Relaxed structures from a DFT study of an O vacancy holding one H in amorphous In-Ga-Zn oxide (In:Ga:Zn = 1:2:1)

They can include metastable forms and reference structures, such as a clean host or a free molecule. Learned potentials proposed many of the starting structures, and made any amorphous part.

A periodic cell (Ga36HIn18O98Zn18, charge +1), relaxed in r2SCAN:
171
Lattice="13.0268 0 0 0 13.0268 0 0 0 13.0268" pbc="T T T"
Ga 3.442 8.249 0.083
O 8.451 12.951 0.143
O 12.825 3.797 0.28
Ga 10.335 8.123 0.372
O 6.962 2.596 0.541
Ga 1.452 2.958 0.459
O 10.194 10.026 0.544
Ga 8.578 1.645 0.645
O 8.035 5.529 0.611
Ga 11.984 10.388 0.637
O 12.299 8.494 0.673
O 4.885 9.151 0.749
O 0.36 11.631 0.896
Ga 11.259 3.166 1.072
Zn 8.898 11.358 1.111
Ga 0.037 0.484 1.251
Ga 1.49 6.016 1.323
O 1.689 1.389 1.393
O 4.293 2.412 1.484
O 2.237 4.35 1.551
O 2.972 7.15 1.582
O 7.408 10.109 1.711
O 11.681 1.613 1.923
Ga 9.18 5.66 2.008
O 9.63 7.515 2.059
O 10.619 4.539 2.218
In 3.42 0.551 2.396
Ga 3.796 4.004 2.441
O 5.549 4.582 2.37
O 8.526 1.795 2.512
O 0.123 6.286 2.462
In 6.394 2.361 2.582
Zn 5.578 9.206 2.619
O 3.007 11.546 2.567
Zn 12.642 8.175 2.739
Ga 8.345 8.749 2.696
O 12.005 10.13 2.668
O 9.805 12.077 2.714
O 5.59 0.36 2.758
O 6.843 7.711 2.857
In 0.945 11.043 2.942
O 1.325 8.99 3.132
Ga 6.45 5.954 3.231
Ga 2.772 7.929 3.269
O 0.337 0.05 3.366
Ga 9.295 0.558 3.631
O 8.17 5.274 3.614
In 11.87 5.308 3.749
Ga 10.617 10.736 3.656
Zn 12.184 1.59 3.777
O 4.158 8.894 3.869
O 9.181 9.607 4.111
O 3.214 3.802 4.23
O 5.796 10.786 4.306
Ga 6.174 12.568 4.29
O 12.533 3.427 4.354
O 3.262 0.655 4.469
O 2.383 6.632 4.519
In 3.556 10.808 4.482
O 6.044 2.585 4.645
O 5.467 6.196 4.719
O 12.195 7.283 4.735
O 7.864 0.173 4.75
O 10.725 0.764 4.768
Zn 4.19 2.237 5.115
Zn 1.368 3.797 5.05
O 1.528 11.101 5.059
Zn 3.751 5.443 5.221
In 1.383 0.176 5.331
Ga 8.633 4.625 5.342
O 11.266 10.877 5.399
O 10.459 5.079 5.477
Ga 0.892 7.072 5.53
O 8.619 2.832 5.684
Ga 7.154 1.619 5.796
O 1.142 2.135 6.003
O 5.685 0.118 6.055
Zn 11.682 3.473 6.136
O 0.592 5.328 6.117
Zn 10.886 6.938 6.16
In 5.986 9.809 6.176
In 9.506 10.128 6.304
Ga 6.121 6.333 6.41
Ga 11.17 12.988 6.386
O 1.294 8.574 6.537
O 4.031 10.389 6.538
In 0.107 10.432 6.625
O 7.628 5.358 6.751
O 9.513 8.167 6.82
O 12.915 12.564 6.791
O 4.567 5.45 7.048
O 7.603 10.822 6.952
O 4.118 2.198 7.079
O 6.274 8.016 7.079
O 11.143 1.737 7.197
O 2.616 0.138 7.364
Ga 4.45 0.347 7.383
O 9.907 12.048 7.383
Ga 2.192 2.114 7.532
Zn 9.292 2.346 7.464
Ga 2.798 9.401 7.548
O 7.685 1.148 7.598
O 2.286 3.949 7.807
Ga 8.152 12.378 7.82
O 12.217 3.943 8.017
Ga 0.772 4.947 8.037
O 11.413 6.769 8.116
Zn 3.393 6.443 8.17
O 11.941 9.559 8.174
Zn 4.353 3.802 8.332
O 1.583 10.539 8.273
O 1.451 6.623 8.462
Ga 9.917 7.866 8.594
Zn 13.003 7.975 8.639
O 3.781 8.277 8.594
Ga 12.243 2.158 8.667
O 9.261 3.718 8.757
Zn 10.73 5.082 8.846
O 0.954 1.665 8.93
O 6.117 3.366 9.012
In 7.516 4.945 8.987
Zn 5.703 8.037 9.013
In 1.414 12.497 8.967
O 5.017 12.969 9.137
H 3.387 2.321 9.549
O 8.975 6.529 9.456
O 7.667 12.304 9.594
In 6.523 1.49 9.734
O 9.753 9.33 9.734
O 3.555 5.157 9.84
O 12.6 12.327 9.793
O 6.133 6.322 9.858
In 11.453 10.606 9.964
Zn 6.203 11.123 9.977
O 6.675 9.28 10.06
O 11.257 1.832 10.154
Zn 2.204 3.254 10.205
O 0.784 4.637 10.284
In 1.957 6.415 10.621
O 0.149 7.617 10.576
In 9.615 2.957 10.809
O 10.772 4.733 10.766
O 8.213 1.415 10.941
Ga 8.324 9.255 10.904
O 2.393 12.365 10.89
Ga 4.13 12.897 10.918
Ga 4.856 5.722 11.012
Ga 11.813 0.341 11.114
O 10.386 12.152 11.102
O 7.965 4.394 11.18
Ga 8.614 12.587 11.306
O 5.032 1.38 11.494
In 9.184 6.083 11.573
O 5.131 11.493 11.564
O 3.74 7.064 11.711
In 12.422 5.31 11.831
O 12.629 10.22 11.756
O 7.941 10.815 11.845
O 2.65 3.015 12.119
Zn 1.403 11.183 12.085
O 8.784 8.046 12.193
Ga 0.383 8.442 12.193
O 5.268 4.402 12.282
O 12.776 0.885 12.5
Ga 4.413 2.724 12.584
O 1.026 6.46 12.637
O 2.018 9.289 12.553
Ga 7.057 4.247 12.798
O 10.854 6.435 12.785
In 6.229 10.417 12.947
O 9.871 2.756 12.959

A periodic cell (Ga36HIn18O98Zn18, charge +1), relaxed in HSE06:
171
Lattice="13.0268 0 0 0 13.0268 0 0 0 13.0268" pbc="T T T"
Ga 3.441 8.241 0.057
O 8.463 12.944 0.123
O 12.825 3.778 0.325
Ga 10.337 8.122 0.372
O 6.968 2.598 0.548
Ga 1.467 2.961 0.47
O 10.203 10.023 0.543
Ga 8.574 1.633 0.641
O 8.049 5.515 0.619
Ga 11.991 10.385 0.643
O 12.299 8.496 0.674
O 4.901 9.134 0.691
O 0.349 11.643 0.911
Ga 11.25 3.148 1.092
Zn 8.904 11.356 1.111
Ga 0.038 0.488 1.209
Ga 1.488 6.017 1.32
O 1.683 1.386 1.396
O 4.292 2.411 1.488
O 2.254 4.36 1.542
O 2.957 7.164 1.564
O 7.401 10.098 1.697
O 11.682 1.582 1.908
Ga 9.183 5.66 2.017
O 9.629 7.513 2.052
O 10.628 4.544 2.221
In 3.402 0.555 2.416
Ga 3.808 4.005 2.435
O 5.554 4.582 2.37
O 8.512 1.763 2.505
O 0.144 6.282 2.487
In 6.387 2.333 2.574
Zn 5.579 9.16 2.56
O 2.988 11.562 2.593
Zn 12.652 8.179 2.732
Ga 8.342 8.741 2.688
O 12.006 10.14 2.667
O 9.783 12.052 2.735
O 5.565 0.357 2.766
O 6.851 7.689 2.827
In 0.931 11.066 2.963
O 1.319 9.014 3.146
Ga 6.458 5.943 3.233
Ga 2.76 7.946 3.24
O 0.359 0.057 3.407
Ga 9.275 0.535 3.635
O 8.178 5.282 3.624
Ga 10.612 10.713 3.661
Zn 12.175 1.564 3.765
In 11.878 5.304 3.753
O 4.162 8.899 3.803
O 9.173 9.589 4.106
O 3.219 3.831 4.219
O 12.519 3.417 4.341
O 5.769 10.806 4.34
Ga 6.14 12.582 4.308
O 3.246 0.706 4.466
O 2.399 6.684 4.522
In 3.547 10.769 4.472
O 6.05 2.578 4.625
O 7.838 0.179 4.747
O 5.489 6.199 4.723
O 12.19 7.272 4.734
O 10.706 0.764 4.763
Zn 1.367 3.756 5
Zn 4.196 2.263 5.118
O 1.539 11.102 5.074
Zn 3.755 5.477 5.204
In 1.398 0.175 5.343
Ga 8.629 4.639 5.355
O 11.259 10.837 5.398
O 10.457 5.082 5.473
Ga 0.892 7.093 5.506
O 8.605 2.852 5.702
Ga 7.155 1.627 5.792
O 1.147 2.133 6.01
O 5.669 0.149 6.064
Zn 11.656 3.461 6.119
O 0.623 5.327 6.052
Zn 10.877 6.945 6.162
In 5.983 9.822 6.184
In 9.496 10.135 6.297
Ga 6.116 6.341 6.42
Ga 11.163 13.008 6.382
O 4.019 10.338 6.513
O 1.266 8.568 6.562
In 0.104 10.448 6.639
O 7.624 5.372 6.762
O 9.523 8.19 6.837
O 12.9 12.567 6.763
O 7.601 10.83 6.941
O 4.552 5.471 7.042
O 4.109 2.224 7.079
O 6.265 8.028 7.07
O 11.132 1.755 7.193
O 9.891 12.06 7.345
O 2.626 0.153 7.387
Ga 4.455 0.392 7.402
Ga 2.184 2.114 7.545
Zn 9.271 2.354 7.483
O 7.68 1.148 7.592
Ga 2.789 9.397 7.551
O 2.271 3.936 7.845
Ga 8.148 12.384 7.811
Ga 0.774 4.951 7.928
O 12.225 3.959 8.003
O 11.408 6.776 8.118
Zn 3.382 6.44 8.196
O 11.959 9.577 8.193
Zn 4.36 3.815 8.33
O 1.595 10.563 8.255
O 1.431 6.582 8.462
Ga 9.921 7.867 8.604
Zn 13.01 7.976 8.635
O 3.771 8.276 8.596
Ga 12.239 2.178 8.658
O 9.262 3.728 8.774
O 0.932 1.652 8.921
Zn 10.746 5.087 8.874
O 6.13 3.374 9.016
In 7.524 4.95 9.002
Zn 5.7 8.036 9.012
In 1.431 12.5 8.983
O 5.034 13.013 9.144
H 3.363 2.288 9.543
O 8.984 6.528 9.471
O 7.684 12.297 9.585
In 6.518 1.512 9.753
O 3.548 5.148 9.844
O 9.779 9.316 9.757
O 12.62 12.309 9.797
O 6.119 6.309 9.851
In 11.474 10.595 9.98
Zn 6.246 11.111 10.007
O 11.245 1.831 10.133
O 6.698 9.264 10.053
Zn 2.184 3.251 10.217
O 0.774 4.618 10.392
In 1.926 6.378 10.627
O 0.214 7.664 10.565
In 9.616 2.957 10.817
O 10.773 4.721 10.789
O 8.219 1.414 10.923
Ga 8.338 9.241 10.906
O 2.419 12.357 10.888
Ga 4.15 12.905 10.913
Ga 4.845 5.715 11.011
Ga 11.818 0.344 11.083
O 10.395 12.155 11.077
O 7.976 4.399 11.194
Ga 8.628 12.585 11.289
O 5.043 1.386 11.502
In 9.195 6.077 11.58
O 5.151 11.506 11.566
O 3.712 7.039 11.705
O 12.634 10.223 11.772
O 7.936 10.808 11.829
In 12.414 5.269 11.881
O 2.659 2.992 12.133
Zn 1.417 11.176 12.088
O 8.794 8.035 12.193
Ga 0.394 8.441 12.2
O 5.276 4.399 12.281
O 12.779 0.883 12.468
Ga 4.418 2.723 12.59
O 2.022 9.294 12.565
O 0.995 6.471 12.651
Ga 7.06 4.248 12.805
O 10.862 6.441 12.775
In 6.237 10.422 12.939
O 9.873 2.74 12.967

A periodic cell (Ga36HIn18O98Zn18, charge +1), relaxed in r2SCAN:
171
Lattice="13.0268 0 0 0 13.0268 0 0 0 13.0268" pbc="T T T"
Ga 3.319 8.313 0.078
O 8.476 12.912 0.079
O 12.82 3.833 0.163
Ga 1.364 2.837 0.325
Ga 10.355 8.065 0.338
O 6.969 2.493 0.534
O 8.15 5.342 0.476
O 4.799 9.198 0.621
Ga 8.595 1.561 0.674
O 10.145 9.898 0.713
O 12.339 8.425 0.798
Ga 11.929 10.298 0.784
Ga 11.27 3.09 0.897
O 0.244 11.643 0.901
Ga 1.456 5.962 1.146
Zn 8.781 11.266 1.054
Ga -0.001 0.468 1.269
O 2.274 4.301 1.287
O 1.672 1.34 1.356
O 4.251 2.359 1.428
O 2.895 7.122 1.527
O 7.351 9.912 1.606
O 11.657 1.613 1.892
O 10.634 4.476 2.047
Ga 9.119 5.529 1.994
O 9.687 7.311 1.953
Ga 3.748 3.98 2.336
In 3.389 0.491 2.389
O 5.514 4.529 2.36
Zn 5.654 8.988 2.356
O 8.505 1.708 2.523
O 0.291 6.19 2.501
In 6.383 2.322 2.568
O 6.91 7.493 2.594
Ga 8.404 8.604 2.568
O 2.954 11.508 2.661
O 9.664 11.941 2.732
O 5.512 0.356 2.85
Zn 12.685 8.12 2.778
O 12.012 10.137 2.778
In 0.91 11.055 2.991
Ga 6.436 5.862 3.24
Ga 2.744 7.833 3.233
O 1.349 8.992 3.303
O 0.28 0.067 3.401
Ga 9.18 0.414 3.647
O 8.153 5.147 3.584
In 11.837 5.216 3.593
O 4.253 8.765 3.579
Ga 10.494 10.61 3.714
Zn 12.025 1.584 3.764
O 9.232 9.328 4.003
O 3.188 3.921 4.128
O 12.553 3.384 4.319
O 3.145 0.895 4.385
In 3.487 10.431 4.505
Ga 5.985 12.637 4.458
O 6.108 2.669 4.607
O 12.092 7.115 4.58
O 7.744 0.146 4.784
O 10.619 0.729 4.757
O 5.546 6.242 4.758
O 2.442 6.811 4.757
O 5.519 10.923 4.789
Zn 1.397 3.735 4.936
Zn 4.275 2.245 5.046
O 1.631 11.179 5.128
Zn 3.817 5.449 5.176
In 1.38 0.273 5.263
Ga 8.607 4.626 5.36
O 10.441 5.061 5.44
O 11.212 10.991 5.419
Ga 0.736 6.987 5.489
O 8.623 2.847 5.691
Ga 7.179 1.655 5.802
O 5.543 0.473 6.129
O 1.278 2.196 6.105
Zn 11.781 3.62 6.137
O 0.641 5.211 6.109
Zn 10.82 6.937 6.075
Ga 11.224 12.974 6.335
O 3.801 9.329 6.433
Ga 6.135 6.505 6.471
O 0.573 8.453 6.554
In 6.024 9.934 6.553
In 0.244 10.498 6.633
O 7.585 5.409 6.743
O 9.525 8.145 6.847
In 9.903 10.154 6.824
O 13.007 12.627 6.786
O 4.093 2.837 6.884
O 4.41 5.915 7.049
O 7.853 10.839 6.958
O 11.27 1.779 7.084
Zn 3.215 7.5 7.201
Zn 9.418 2.313 7.395
H 4.939 2.699 7.356
O 6.329 8.079 7.383
O 7.826 1.132 7.573
Ga 2.33 2.144 7.6
O 10.099 12.189 7.61
Ga 4.845 0.078 7.836
O 3.002 0.372 7.757
Ga 8.288 12.393 7.881
O 12.29 3.966 8.032
Ga 0.856 5.033 8.059
O 11.41 6.736 8.134
O 11.811 9.845 8.118
Ga 3.382 10.005 8.142
O 1.677 6.708 8.155
O 4.947 11.139 8.18
O 2.281 3.833 8.325
O 1.74 10.719 8.254
Zn 4.247 4.51 8.407
Zn 12.973 8.042 8.425
Ga 12.312 2.166 8.59
Ga 9.856 7.711 8.607
O 9.268 3.693 8.691
O 5.938 3.443 8.776
Zn 10.777 5.005 8.879
O 0.989 1.633 8.965
In 7.48 4.877 8.955
O 3.707 8.417 9.046
In 1.489 12.611 9.082
Zn 5.63 7.939 9.287
In 6.378 1.491 9.526
O 8.901 6.439 9.479
O 7.71 12.029 9.578
O 9.741 9.245 9.682
Zn 6.139 10.956 9.78
O 11.288 1.77 10.047
O 6.099 6.206 9.97
In 11.428 10.621 10.039
O 0.717 5.077 10.078
O 3.503 5.134 10.13
In 2.237 6.927 10.221
O 12.888 12.155 10.234
Zn 2.089 3.717 10.327
O 0.453 8.031 10.327
O 6.589 9.166 10.478
O 8.088 1.337 10.734
In 9.56 2.825 10.705
O 10.738 4.592 10.806
Ga 8.418 9.182 10.944
O 10.389 12.234 11.015
O 2.453 12.304 11.032
Ga 11.844 0.386 11.144
O 7.92 4.267 11.089
Ga 4.836 5.744 11.204
Ga 8.56 12.537 11.241
Ga 4.118 12.798 11.386
O 4.905 1.389 11.465
O 5.323 11.506 11.491
In 9.168 5.989 11.565
In 12.464 5.348 11.677
O 3.804 7.197 11.721
O 2.551 2.844 11.949
O 12.393 10.084 11.874
O 8.141 10.737 11.915
Zn 1.145 11.176 12.013
Ga 0.315 8.387 12.166
O 11.015 6.721 12.296
O 8.706 7.946 12.252
O 5.246 4.348 12.371
O 12.751 1.058 12.537
O 1.005 6.544 12.494
Ga 4.308 2.724 12.578
O 1.901 9.343 12.568
In 6.313 10.046 12.646
Ga 7.069 4.095 12.72
O 9.853 2.618 12.858

A periodic cell (Ga36HIn18O98Zn18, charge +1), relaxed in HSE06:
171
Lattice="13.0268 0 0 0 13.0268 0 0 0 13.0268" pbc="T T T"
Ga 3.325 8.286 0.07
O 8.485 12.917 0.061
O 12.822 3.821 0.158
Ga 10.358 8.065 0.325
Ga 1.385 2.866 0.357
O 6.966 2.503 0.538
O 8.164 5.337 0.477
O 4.81 9.169 0.587
Ga 8.587 1.56 0.664
O 10.157 9.903 0.673
O 12.334 8.429 0.783
Ga 11.934 10.296 0.777
Ga 11.269 3.095 0.898
O 0.245 11.64 0.918
Zn 8.782 11.261 1.038
Ga 0 0.47 1.237
Ga 1.449 5.97 1.16
O 1.672 1.338 1.341
O 2.267 4.313 1.33
O 4.242 2.366 1.441
O 2.886 7.127 1.532
O 7.345 9.901 1.578
O 11.679 1.621 1.878
O 9.677 7.315 1.931
Ga 9.128 5.532 1.993
O 10.642 4.48 2.061
Zn 5.639 8.967 2.331
In 3.37 0.492 2.403
Ga 3.753 3.981 2.358
O 5.511 4.531 2.366
O 8.484 1.684 2.51
O 0.263 6.193 2.492
Ga 8.387 8.594 2.542
In 6.371 2.294 2.558
O 6.897 7.484 2.577
O 2.931 11.521 2.672
O 9.64 11.925 2.732
O 5.488 0.345 2.842
Zn 12.674 8.123 2.775
O 11.998 10.141 2.77
In 0.893 11.06 3.002
Ga 6.44 5.858 3.237
Ga 2.726 7.859 3.225
O 1.33 9.005 3.284
O 0.286 0.072 3.404
Ga 9.161 0.398 3.639
O 8.161 5.165 3.586
In 11.845 5.21 3.605
O 4.23 8.795 3.559
Zn 12.017 1.582 3.75
Ga 10.473 10.593 3.705
O 9.215 9.309 3.97
O 3.194 3.928 4.144
O 12.553 3.387 4.331
O 3.144 0.89 4.392
In 3.484 10.445 4.507
Ga 5.961 12.652 4.46
O 6.095 2.637 4.583
O 12.101 7.096 4.595
O 10.601 0.731 4.737
O 2.426 6.823 4.732
O 7.723 0.148 4.771
O 5.56 6.251 4.754
O 5.499 10.942 4.809
Zn 1.397 3.729 4.96
Zn 4.261 2.256 5.064
O 1.634 11.174 5.13
In 1.372 0.266 5.245
Zn 3.816 5.489 5.159
Ga 8.604 4.637 5.363
O 10.436 5.06 5.444
O 11.175 10.981 5.406
Ga 0.741 6.991 5.505
O 8.597 2.864 5.701
Ga 7.175 1.653 5.792
O 5.537 0.478 6.137
O 1.308 2.172 6.103
Zn 11.764 3.615 6.142
O 0.665 5.216 6.124
Zn 10.82 6.936 6.084
Ga 11.208 12.967 6.305
O 3.805 9.343 6.435
Ga 6.139 6.512 6.466
O 0.575 8.463 6.56
In 6.025 9.947 6.551
O 7.586 5.422 6.746
In 0.26 10.508 6.655
O 12.986 12.618 6.724
In 9.909 10.161 6.834
O 4.1 2.831 6.913
O 9.543 8.161 6.864
O 4.417 5.92 7.039
O 7.854 10.833 6.959
O 11.255 1.779 7.073
Zn 3.237 7.505 7.234
Zn 9.401 2.315 7.399
H 4.94 2.663 7.372
O 6.317 8.091 7.364
O 7.823 1.121 7.556
Ga 2.32 2.125 7.619
O 10.091 12.191 7.586
Ga 4.867 0.078 7.849
O 3.034 0.388 7.848
Ga 8.287 12.389 7.874
O 12.296 3.958 8.034
Ga 0.865 5.021 8.066
O 11.409 6.737 8.143
O 11.819 9.856 8.122
Ga 3.395 10.018 8.136
O 1.681 6.702 8.161
O 4.961 11.144 8.183
O 2.274 3.811 8.342
O 1.764 10.752 8.25
Zn 4.253 4.495 8.384
Zn 12.974 8.036 8.429
Ga 12.295 2.151 8.58
Ga 9.864 7.713 8.618
O 9.268 3.694 8.701
O 5.961 3.448 8.79
O 0.963 1.605 8.945
Zn 10.787 4.999 8.89
In 7.491 4.88 8.962
O 3.716 8.433 9.045
In 1.517 12.612 9.137
Zn 5.646 7.946 9.282
In 6.394 1.503 9.522
O 8.914 6.434 9.481
O 7.725 12.029 9.573
O 9.761 9.237 9.7
Zn 6.152 10.969 9.792
O 11.27 1.769 10.038
O 6.105 6.208 9.963
In 11.446 10.615 10.043
O 0.719 5.085 10.09
O 3.515 5.138 10.105
In 2.236 6.915 10.216
O 12.862 12.168 10.177
Zn 2.102 3.737 10.343
O 0.475 8.029 10.334
O 6.602 9.172 10.477
O 8.097 1.343 10.721
In 9.563 2.832 10.711
O 10.747 4.588 10.816
Ga 8.427 9.189 10.947
O 10.389 12.216 10.998
Ga 11.833 0.374 11.116
O 7.934 4.277 11.098
O 2.453 12.306 11.078
Ga 4.842 5.736 11.185
Ga 8.57 12.539 11.23
Ga 4.122 12.799 11.409
O 4.892 1.387 11.492
O 5.31 11.497 11.497
In 9.18 5.988 11.563
In 12.466 5.343 11.687
O 3.787 7.168 11.714
O 12.429 10.098 11.869
O 8.127 10.741 11.909
O 2.561 2.884 11.978
Zn 1.184 11.154 12.072
O 8.72 7.94 12.235
Ga 0.326 8.384 12.167
O 11.019 6.713 12.292
O 5.256 4.351 12.362
O 12.726 1.023 12.517
O 0.994 6.536 12.51
Ga 4.316 2.732 12.593
O 1.912 9.323 12.582
In 6.311 10.044 12.635
Ga 7.076 4.104 12.723
O 9.848 2.624 12.866
